Relaxed structures: Fm-3m Pd(110) on Ia-3 La2O3(110)

8 cells of Pd(110) on 1 of La2O3(110), with [1-12] along [1-1-1]; the film is strained by +2.8% and +2.8% in the plane and −2.2% along its normal. The learned potential PET-MAD placed the film on the substrate, for up to three pairs of terminations. DFT then relaxed up to 6 Å on each side of the interface, with the rest of the substrate held and the rest of the film rigid, and the same atoms of each slab alone.

The interface (La40O60Pd72), relaxed in r2SCAN+rVV10:
172
Lattice="9.8162 0 0 -3.2721 9.2548 0 0 0 44.8" pbc="T T F"
O 0.89 4.561 7.094
La 4.711 0.272 7.151
O 4.1 2.507 7.163
O 7.115 6.402 7.295
La 1.665 2.4 7.382
La 4.948 6.988 7.356
O 2.652 7.501 7.374
La -1.365 4.477 7.541
O -0.659 2.122 7.632
O 2.568 0.045 7.706
La 1.816 5.771 8.871
O 5.628 8.332 9.038
O 5.627 0.937 9.124
O 4.325 5.663 9.078
La -1.796 7.83 9.161
La 4.753 3.272 9.258
O 2.262 3.368 9.402
O 7.13 3.611 9.353
O -0.551 5.779 9.355
La 8.031 1.32 9.469
O 2.236 6.903 11.018
La 4.723 7.082 11.05
O -0.788 9.168 10.953
O -0.532 2.456 11.176
La 4.898 0.006 11.255
La -1.616 4.638 11.256
O 7.094 6.813 11.306
O 7.343 0.053 11.548
La 1.826 2.185 11.466
O 4.312 2.358 11.465
La -1.45 7.966 13.007
O 7.095 3.458 13.078
O 4.314 5.945 13.092
La 8.367 1.421 13.235
O -0.551 5.642 13.167
La 1.822 6.048 13.235
O 2.231 3.675 13.303
O 0.895 0.901 13.393
O 0.895 8.362 13.378
La 4.722 3.602 13.464
O 4.167 9.246 14.939
La 7.994 4.759 15.011
O -2.488 7.166 15.028
O 4.056 2.019 15.149
La 1.636 2.314 15.239
La 4.908 6.941 15.239
O -0.784 2.609 15.329
O 2.488 6.716 15.45
O 5.649 4.636 15.539
La 1.822 9.123 15.467
La 8.367 1.025 17.014
O 2.377 3.726 17.085
O -0.895 5.52 17.1
O 1.041 0.953 17.175
La 4.722 3.207 17.243
La -1.823 7.834 17.243
O 0.551 8.241 17.311
O 5.993 1.169 17.4
O 5.503 7.937 17.385
La 1.45 5.916 17.471
O 5.76 4.558 18.946
O 8.775 2.271 19.036
La 1.45 2.446 19.018
La 4.908 0 19.246
La -1.636 4.627 19.246
O 2.721 7.071 19.157
O 3.823 2.184 19.336
O 0.784 4.697 19.547
La 5.095 6.809 19.475
O -2.231 6.984 19.457
La 5.104 3.336 21.022
O 1.04 1.301 21.083
O 0.55 8.085 21.101
O 5.997 0.996 21.185
La 8.357 1.407 21.223
La 1.834 6.05 21.248
O 5.497 8.294 21.323
O 7.448 3.749 21.388
O 4.175 5.52 21.41
La -1.832 8.229 21.455
La 4.732 0.102 23.049
O 4.069 2.51 23.02
O 0.919 4.651 22.979
La 1.639 2.329 23.224
O 7.334 6.703 23.193
La 4.897 6.907 23.31
O 2.496 7.23 23.339
O 9.049 2.087 23.425
La -1.454 4.524 23.491
O 2.375 0.021 23.567
La 1.808 5.675 25.033
O 5.744 0.897 25.068
O 7.071 3.519 25.138
O 4.246 5.47 25.077
O 5.69 8.368 25.053
La 4.698 3.155 25.225
O -0.544 5.956 25.218
La -1.805 7.92 25.186
La 8.032 1.27 25.345
O 2.228 3.323 25.252
Pd 5.578 0.951 27.222
Pd 4.113 5.686 27.201
Pd 5.616 8.05 27.193
Pd 0.709 1.067 27.271
Pd 2.303 3.31 27.302
Pd 7.25 3.495 27.257
Pd -0.821 5.696 27.265
Pd 0.745 7.974 27.26
Pd 3.159 1.017 28.466
Pd 8.047 1.09 28.488
Pd 4.806 3.339 28.484
Pd -0.121 3.359 28.489
Pd 1.607 5.667 28.472
Pd 6.491 5.747 28.491
Pd -1.723 8.013 28.469
Pd 3.188 7.96 28.468
Pd 5.61 1.032 29.819
Pd 2.357 3.343 29.849
Pd 7.249 3.382 29.836
Pd -0.902 5.67 29.834
Pd 4.019 5.665 29.809
Pd 5.618 8.005 29.805
Pd 0.698 1.041 29.909
Pd 0.72 7.963 29.9
Pd 3.173 1.036 31.179
Pd 8.056 1.043 31.193
Pd 4.805 3.349 31.193
Pd -0.113 3.36 31.188
Pd 1.547 5.652 31.186
Pd 6.438 5.675 31.186
Pd -1.751 7.971 31.185
Pd 3.18 7.972 31.176
Pd 0.711 1.035 32.533
Pd 5.619 1.035 32.533
Pd 2.347 3.349 32.533
Pd 7.255 3.349 32.533
Pd -0.925 5.663 32.533
Pd 3.983 5.663 32.533
Pd 0.711 7.976 32.533
Pd 5.619 7.976 32.533
Pd 3.167 1.035 33.844
Pd 8.075 1.035 33.844
Pd -0.105 3.349 33.844
Pd 4.803 3.349 33.844
Pd 1.531 5.663 33.844
Pd 6.439 5.663 33.844
Pd -1.741 7.976 33.844
Pd 3.167 7.976 33.844
Pd 0.718 1.039 35.175
Pd 5.626 1.039 35.175
Pd 2.354 3.353 35.175
Pd 7.262 3.353 35.175
Pd -0.919 5.667 35.175
Pd 3.99 5.667 35.175
Pd 0.718 7.98 35.175
Pd 5.626 7.98 35.175
Pd 3.172 1.036 36.572
Pd 8.08 1.036 36.572
Pd -0.1 3.349 36.572
Pd 4.808 3.349 36.572
Pd 1.536 5.663 36.572
Pd 6.444 5.663 36.572
Pd -1.736 7.977 36.572
Pd 3.172 7.977 36.572
Pd 0.718 1.032 37.775
Pd 5.626 1.032 37.775
Pd 2.354 3.346 37.775
Pd 7.262 3.346 37.775
Pd -0.918 5.66 37.775
Pd 3.99 5.66 37.775
Pd 0.718 7.974 37.775
Pd 5.626 7.974 37.775

The strained slab of Fm-3m Pd(110) alone (Pd72), relaxed in r2SCAN+rVV10:
72
Lattice="9.8162 0 0 -3.2721 9.2548 0 0 0 24" pbc="T T F"
Pd 0.715 1.039 6.779
Pd 5.623 1.039 6.779
Pd 2.351 3.353 6.779
Pd 7.259 3.353 6.779
Pd -0.921 5.667 6.779
Pd 3.987 5.667 6.779
Pd 0.715 7.981 6.779
Pd 5.623 7.981 6.779
Pd 3.168 1.039 7.92
Pd 8.077 1.039 7.92
Pd -0.104 3.353 7.92
Pd 4.804 3.353 7.92
Pd 1.532 5.666 7.92
Pd 6.441 5.666 7.92
Pd -1.74 7.98 7.92
Pd 3.168 7.98 7.92
Pd 0.712 1.038 9.369
Pd 5.62 1.038 9.369
Pd 2.348 3.352 9.369
Pd 7.256 3.352 9.369
Pd -0.924 5.665 9.369
Pd 3.984 5.665 9.369
Pd 0.712 7.979 9.369
Pd 5.62 7.979 9.369
Pd 3.165 1.037 10.662
Pd 8.073 1.037 10.662
Pd -0.107 3.351 10.662
Pd 4.801 3.351 10.662
Pd 1.529 5.665 10.662
Pd 6.437 5.665 10.662
Pd -1.743 7.978 10.662
Pd 3.165 7.978 10.662
Pd 0.711 1.037 12.01
Pd 5.619 1.037 12.01
Pd 2.347 3.351 12.01
Pd 7.255 3.351 12.01
Pd -0.925 5.665 12.01
Pd 3.983 5.665 12.01
Pd 0.711 7.978 12.01
Pd 5.619 7.978 12.01
Pd 3.167 1.037 13.322
Pd 8.075 1.037 13.322
Pd -0.106 3.351 13.322
Pd 4.803 3.351 13.322
Pd 1.531 5.665 13.322
Pd 6.439 5.665 13.322
Pd -1.742 7.978 13.322
Pd 3.167 7.978 13.322
Pd 0.717 1.041 14.652
Pd 5.626 1.041 14.652
Pd 2.353 3.355 14.652
Pd 7.262 3.355 14.652
Pd -0.919 5.669 14.652
Pd 3.989 5.669 14.652
Pd 0.717 7.983 14.652
Pd 5.626 7.983 14.652
Pd 3.172 1.038 16.049
Pd 8.08 1.038 16.049
Pd -0.1 3.352 16.049
Pd 4.808 3.352 16.049
Pd 1.536 5.665 16.049
Pd 6.444 5.665 16.049
Pd -1.736 7.979 16.049
Pd 3.172 7.979 16.049
Pd 0.718 1.035 17.253
Pd 5.626 1.035 17.253
Pd 2.354 3.348 17.253
Pd 7.262 3.348 17.253
Pd -0.918 5.662 17.253
Pd 3.99 5.662 17.253
Pd 0.718 7.976 17.253
Pd 5.626 7.976 17.253

The interface (La40O60Pd72), relaxed in r2SCAN+rVV10:
172
Lattice="9.8162 0 0 -3.2721 9.2548 0 0 0 44.8" pbc="T T F"
La 1.867 5.608 7.112
O 5.573 0.933 7.163
O 5.866 8.563 7.208
O 4.21 5.542 7.295
La -1.835 7.83 7.32
La 4.71 3.201 7.352
O -0.43 5.976 7.403
La 7.859 1.274 7.514
O 2.182 3.456 7.516
O 6.941 3.511 7.61
O -0.828 9.176 8.828
La 4.751 7.072 8.91
O 2.235 6.875 8.993
O -0.577 2.401 9.138
La -1.573 4.601 9.133
O 7.155 6.83 9.233
La 1.604 9.248 9.184
La 1.767 2.192 9.446
O 7.274 0.117 9.48
O 4.268 2.349 9.465
O 4.337 5.976 11.046
La -1.453 7.955 11.024
O 7.106 3.474 11.056
La 8.341 1.429 11.221
O -0.543 5.659 11.166
La 1.822 6.041 11.223
O 2.224 3.686 11.294
O 0.886 0.883 11.373
La 4.739 3.617 11.431
O 0.866 8.359 11.358
O 4.167 9.246 12.903
La 7.994 4.759 12.975
O -2.488 7.166 12.992
O 4.056 2.019 13.113
La 1.636 2.314 13.203
La 4.908 6.941 13.203
O -0.784 2.609 13.292
O 2.488 6.716 13.414
La 1.822 9.123 13.431
O 5.649 4.636 13.503
La 8.367 1.025 14.978
O 2.377 3.726 15.049
O 1.041 0.953 15.139
O -0.895 5.52 15.064
La 4.722 3.207 15.207
La -1.823 7.834 15.207
O 5.503 7.937 15.349
O 0.551 8.241 15.275
O 5.993 1.169 15.364
La 1.45 5.916 15.435
O 5.76 4.558 16.91
O 8.775 2.271 17
La 1.45 2.446 16.982
O 2.721 7.071 17.121
La 4.908 0 17.21
La -1.636 4.627 17.21
O 3.823 2.184 17.3
La 5.095 6.809 17.439
O -2.231 6.984 17.421
O 0.784 4.697 17.511
La 5.095 3.339 18.986
O 5.993 1.014 19.146
O 1.041 1.318 19.071
O 0.551 8.085 19.057
La 8.367 1.421 19.214
La 1.822 6.048 19.214
O 5.503 8.302 19.282
O 7.439 3.735 19.357
O 4.167 5.529 19.372
La -1.823 8.23 19.442
O 0.884 4.636 20.915
La 4.709 0.134 20.982
O 4.053 2.547 20.986
O 7.337 6.653 21.14
La 1.638 2.321 21.191
La 4.908 6.947 21.216
O 2.483 7.247 21.311
O 9.037 2.086 21.417
La -1.442 4.504 21.429
O 2.363 0.013 21.549
La 1.821 5.674 23.021
O 5.619 0.899 23.058
O 4.294 5.593 23.132
O 5.646 8.305 23.096
La 4.755 3.251 23.195
O 2.228 3.331 23.316
O 7.142 3.624 23.317
La -1.832 7.841 23.29
La 7.99 1.254 23.449
O -0.552 5.781 23.403
O 2.411 0.04 24.962
O -0.529 2.418 25.037
O 2.235 6.926 24.991
La 4.716 7.028 25.004
O 7.034 6.619 25.142
La 4.872 0.002 25.158
La -1.573 4.607 25.161
La 1.818 2.273 25.33
O 4.258 2.36 25.253
O 3.979 9.248 25.294
Pd 2.316 6.794 27.13
Pd 9 2.233 27.179
Pd 0.787 4.53 27.237
Pd 5.675 4.552 27.215
Pd 7.237 6.844 27.215
Pd -0.898 9.088 27.156
Pd 4.152 2.269 27.323
Pd 4.049 9.217 27.324
Pd 3.217 4.543 28.437
Pd 8.132 4.534 28.448
Pd -0.088 6.814 28.434
Pd 4.796 6.845 28.436
Pd 1.628 2.2 28.473
Pd 6.549 2.261 28.481
Pd 1.57 9.137 28.459
Pd 6.497 9.162 28.463
Pd 8.961 2.205 29.794
Pd 2.372 6.833 29.767
Pd 7.287 6.844 29.802
Pd -0.87 9.132 29.774
Pd 4.029 9.158 29.846
Pd 4.053 2.208 29.857
Pd 0.757 4.505 29.88
Pd 5.666 4.542 29.863
Pd -0.066 6.839 31.149
Pd 1.582 2.189 31.174
Pd 6.496 2.206 31.173
Pd 3.206 4.53 31.154
Pd 8.118 4.519 31.163
Pd 4.834 6.842 31.159
Pd 1.572 9.137 31.17
Pd 6.493 9.145 31.163
Pd 4.028 2.203 32.511
Pd 8.936 2.203 32.511
Pd 0.756 4.517 32.511
Pd 5.664 4.517 32.511
Pd 2.392 6.831 32.511
Pd 7.3 6.831 32.511
Pd -0.88 9.144 32.511
Pd 4.028 9.144 32.511
Pd 1.576 2.203 33.823
Pd 6.484 2.203 33.823
Pd 3.212 4.517 33.823
Pd 8.12 4.517 33.823
Pd -0.06 6.831 33.823
Pd 4.848 6.831 33.823
Pd 1.576 9.144 33.823
Pd 6.484 9.144 33.823
Pd 4.035 2.207 35.154
Pd 8.943 2.207 35.154
Pd 0.763 4.521 35.154
Pd 5.671 4.521 35.154
Pd 2.399 6.835 35.154
Pd 7.307 6.835 35.154
Pd -0.873 9.149 35.154
Pd 4.035 9.149 35.154
Pd 1.581 2.204 36.55
Pd 6.489 2.204 36.55
Pd 3.217 4.518 36.55
Pd 8.125 4.518 36.55
Pd -0.055 6.831 36.55
Pd 4.853 6.831 36.55
Pd 1.581 9.145 36.55
Pd 6.489 9.145 36.55
Pd 4.035 2.201 37.754
Pd 8.943 2.201 37.754
Pd 0.763 4.514 37.754
Pd 5.671 4.514 37.754
Pd 2.399 6.828 37.754
Pd 7.307 6.828 37.754
Pd -0.873 9.142 37.754
Pd 4.035 9.142 37.754
